Relaxed structures from a DFT study of a single Ir adatom on Ir(111) with Au in a quarter of its top layer

They can include metastable forms and reference structures, such as a clean host or a free molecule. Learned potentials proposed many of the starting structures, and made any amorphous part.

A clean slab (Au4Ir60), relaxed in r2SCAN+rVV10 with the first 32 atoms held:
64
Lattice="10.8442 0 0 5.4221 9.3913 0 0 0 22.1" pbc="T T F"
Ir 1.355 0.783 2
Ir 4.067 0.783 2
Ir 6.778 0.783 2
Ir 9.489 0.783 2
Ir 2.711 3.13 2
Ir 5.422 3.13 2
Ir 8.133 3.13 2
Ir 10.844 3.13 2
Ir 4.067 5.478 2
Ir 6.778 5.478 2
Ir 9.489 5.478 2
Ir 12.2 5.478 2
Ir 5.422 7.826 2
Ir 8.133 7.826 2
Ir 10.844 7.826 2
Ir 13.555 7.826 2
Ir 2.711 1.565 4.214
Ir 5.422 1.565 4.214
Ir 8.133 1.565 4.214
Ir 10.844 1.565 4.214
Ir 4.067 3.913 4.214
Ir 6.778 3.913 4.214
Ir 9.489 3.913 4.214
Ir 12.2 3.913 4.214
Ir 5.422 6.261 4.214
Ir 8.133 6.261 4.214
Ir 10.844 6.261 4.214
Ir 13.555 6.261 4.214
Ir 6.778 8.609 4.214
Ir 9.489 8.609 4.214
Ir 12.2 8.609 4.214
Ir 14.911 8.609 4.214
Ir 4.067 2.348 6.4
Ir 9.489 2.348 6.4
Ir 6.778 2.354 6.372
Ir 12.2 2.354 6.372
Ir 5.428 4.692 6.372
Ir 8.128 4.692 6.372
Ir 10.85 4.692 6.372
Ir 13.55 4.692 6.372
Ir 6.778 7.043 6.4
Ir 9.489 7.05 6.372
Ir 12.2 7.043 6.4
Ir 14.911 7.05 6.372
Ir 8.139 9.388 6.372
Ir 10.839 9.388 6.372
Ir 13.561 9.388 6.372
Ir 16.261 9.388 6.372
Ir 4.067 0.783 8.567
Ir 9.489 0.783 8.567
Ir 2.712 3.13 8.567
Ir 5.421 3.13 8.567
Ir 8.134 3.13 8.567
Ir 10.843 3.13 8.567
Ir 6.778 5.479 8.567
Ir 12.2 5.479 8.567
Ir 5.423 7.826 8.567
Ir 8.132 7.826 8.567
Ir 10.845 7.826 8.567
Ir 13.555 7.826 8.567
Au 1.355 0.783 8.883
Au 6.778 0.783 8.883
Au 4.067 5.478 8.883
Au 9.489 5.478 8.883

A clean slab (Au4Ir60), relaxed in PBEsol with the first 32 atoms held:
64
Lattice="10.834 0 0 5.417 9.3825 0 0 0 22.0792" pbc="T T F"
Ir 1.354 0.782 1.998
Ir 4.063 0.782 1.998
Ir 6.771 0.782 1.998
Ir 9.48 0.782 1.998
Ir 2.708 3.127 1.998
Ir 5.417 3.127 1.998
Ir 8.126 3.127 1.998
Ir 10.834 3.127 1.998
Ir 4.063 5.473 1.998
Ir 6.771 5.473 1.998
Ir 9.48 5.473 1.998
Ir 12.188 5.473 1.998
Ir 5.417 7.819 1.998
Ir 8.126 7.819 1.998
Ir 10.834 7.819 1.998
Ir 13.543 7.819 1.998
Ir 2.708 1.564 4.21
Ir 5.417 1.564 4.21
Ir 8.126 1.564 4.21
Ir 10.834 1.564 4.21
Ir 4.063 3.909 4.21
Ir 6.771 3.909 4.21
Ir 9.48 3.909 4.21
Ir 12.188 3.909 4.21
Ir 5.417 6.255 4.21
Ir 8.126 6.255 4.21
Ir 10.834 6.255 4.21
Ir 13.543 6.255 4.21
Ir 6.771 8.601 4.21
Ir 9.48 8.601 4.21
Ir 12.188 8.601 4.21
Ir 14.897 8.601 4.21
Ir 4.063 2.346 6.394
Ir 9.48 2.346 6.394
Ir 6.771 2.352 6.368
Ir 12.188 2.352 6.368
Ir 5.422 4.688 6.368
Ir 8.12 4.688 6.368
Ir 10.839 4.688 6.368
Ir 13.537 4.688 6.368
Ir 6.771 7.037 6.394
Ir 9.48 7.043 6.368
Ir 12.188 7.037 6.394
Ir 14.897 7.043 6.368
Ir 8.131 9.379 6.368
Ir 10.829 9.379 6.368
Ir 13.548 9.379 6.368
Ir 16.246 9.379 6.368
Ir 4.063 0.783 8.557
Ir 9.48 0.783 8.557
Ir 2.71 3.127 8.557
Ir 5.416 3.127 8.557
Ir 8.127 3.127 8.557
Ir 10.833 3.127 8.557
Ir 6.771 5.475 8.557
Ir 12.188 5.475 8.557
Ir 5.418 7.818 8.557
Ir 8.124 7.818 8.557
Ir 10.835 7.818 8.557
Ir 13.541 7.818 8.557
Au 1.354 0.782 8.854
Au 6.771 0.782 8.854
Au 4.063 5.473 8.854
Au 9.48 5.473 8.854

A clean slab (Au4Ir60), relaxed in RPBE with the first 32 atoms held:
64
Lattice="10.9924 0 0 5.4962 9.5197 0 0 0 22.4021" pbc="T T F"
Ir 1.374 0.793 2.027
Ir 4.122 0.793 2.027
Ir 6.87 0.793 2.027
Ir 9.618 0.793 2.027
Ir 2.748 3.173 2.027
Ir 5.496 3.173 2.027
Ir 8.244 3.173 2.027
Ir 10.992 3.173 2.027
Ir 4.122 5.553 2.027
Ir 6.87 5.553 2.027
Ir 9.618 5.553 2.027
Ir 12.366 5.553 2.027
Ir 5.496 7.933 2.027
Ir 8.244 7.933 2.027
Ir 10.992 7.933 2.027
Ir 13.741 7.933 2.027
Ir 2.748 1.587 4.271
Ir 5.496 1.587 4.271
Ir 8.244 1.587 4.271
Ir 10.992 1.587 4.271
Ir 4.122 3.967 4.271
Ir 6.87 3.967 4.271
Ir 9.618 3.967 4.271
Ir 12.367 3.967 4.271
Ir 5.496 6.346 4.271
Ir 8.244 6.346 4.271
Ir 10.992 6.346 4.271
Ir 13.741 6.346 4.271
Ir 6.87 8.726 4.271
Ir 9.618 8.726 4.271
Ir 12.366 8.726 4.271
Ir 15.115 8.726 4.271
Ir 4.122 2.38 6.486
Ir 6.87 2.386 6.458
Ir 9.618 2.38 6.486
Ir 12.366 2.386 6.458
Ir 5.501 4.757 6.458
Ir 8.239 4.757 6.458
Ir 10.998 4.757 6.458
Ir 13.735 4.757 6.458
Ir 6.87 7.14 6.486
Ir 9.618 7.146 6.458
Ir 12.367 7.14 6.486
Ir 15.115 7.146 6.458
Ir 8.249 9.517 6.458
Ir 10.987 9.517 6.458
Ir 13.746 9.517 6.458
Ir 16.484 9.517 6.458
Ir 4.122 0.794 8.68
Ir 9.618 0.794 8.68
Ir 2.748 3.173 8.68
Ir 5.496 3.173 8.68
Ir 8.245 3.173 8.68
Ir 10.992 3.173 8.68
Ir 6.87 5.554 8.68
Ir 12.367 5.554 8.68
Ir 5.497 7.933 8.68
Ir 8.244 7.933 8.68
Ir 10.993 7.933 8.68
Ir 13.74 7.933 8.68
Au 1.374 0.793 9.041
Au 6.87 0.793 9.041
Au 4.122 5.553 9.041
Au 9.618 5.553 9.041
